Relaxed structures: Pnma TlF3(101) on Fm-3m SrO(100)

1 cell of TlF3(101) on 4 of SrO(100), with [10-1] along [011]; the film is strained by +4.7% and −4.2% in the plane and +0.1% along its normal. The learned potential PET-MAD placed the film on the substrate, for up to three pairs of terminations. DFT then relaxed up to 6 Å on each side of the interface, with the rest of the substrate held and the rest of the film rigid, and the same atoms of each slab alone.

The strained slab of Pnma TlF3(101) alone (60 F and 20 Tl atoms), relaxed in r2SCAN+rVV10:
80
Lattice="7.2816 0 0 0 7.2816 0 0 0 32" pbc="T T F"
F 3.826 5.491 6.672
F 0.092 5.535 7.181
F 1.795 0.418 7.417
F 1.831 3.422 7.37
Tl 2.163 5.519 8.132
Tl 5.517 5.507 8.088
F 6.295 0.573 8.344
F 6.432 3.131 8.296
Tl 1.02 1.916 8.734
F 4.079 3.978 8.768
F 3.959 6.832 8.844
Tl 4.963 1.903 9.407
F 1.29 4.189 9.764
F 1.246 6.767 9.76
F 2.875 1.834 9.882
F 6.177 5.463 10.175
F 7.144 1.868 10.629
F 3.248 5.46 11.047
F 4.768 0.538 11.193
F 4.778 3.177 11.217
Tl 1.203 5.497 11.602
Tl 5.122 5.496 12.078
F 1.918 0.555 12.218
F 1.921 3.157 12.247
F 6.894 4.165 12.376
F 6.887 6.835 12.368
Tl 3.687 1.853 12.597
Tl 0.312 1.854 12.967
F 4.112 4.142 13.495
F 4.03 6.774 13.48
F 5.567 1.796 13.632
F 1.658 5.51 13.81
F 2.615 1.828 14.496
F 5.975 5.542 14.676
F 0.227 0.557 14.825
F 0.137 3.199 14.799
Tl 3.948 5.479 15.338
Tl 0.575 5.49 15.705
F 4.69 3.181 15.932
F 4.693 0.541 15.954
F 2.348 4.154 16.05
F 2.347 6.802 16.037
Tl 6.464 1.853 16.291
Tl 3.09 1.854 16.661
F 6.889 4.142 17.189
F 6.807 6.774 17.174
F 1.062 1.796 17.326
F 4.435 5.51 17.504
F 5.391 1.828 18.19
F 1.471 5.542 18.37
F 3.004 0.557 18.519
F 2.914 3.199 18.493
Tl 6.725 5.479 19.032
Tl 3.352 5.49 19.399
F 0.188 0.541 19.648
F 0.186 3.181 19.626
F 5.125 4.173 19.761
F 5.14 6.779 19.784
Tl 1.957 1.857 19.94
Tl 5.873 1.856 20.397
F 2.302 4.185 20.813
F 2.32 6.824 20.801
F 3.836 1.861 20.962
F 7.202 5.496 21.363
F 0.909 1.847 21.842
F 4.217 5.486 22.134
F 5.813 3.135 22.25
F 5.798 0.578 22.253
Tl 2.151 5.521 22.623
F 3.046 0.396 23.234
F 3.093 3.269 23.217
Tl 6.088 5.503 23.271
F 0.756 4.225 23.684
F 0.709 6.764 23.689
Tl 1.586 1.872 23.933
Tl 4.932 1.861 23.884
F 5.31 4.006 24.61
F 5.289 7.005 24.605
F 7.024 1.856 24.855
F 3.305 1.845 25.355
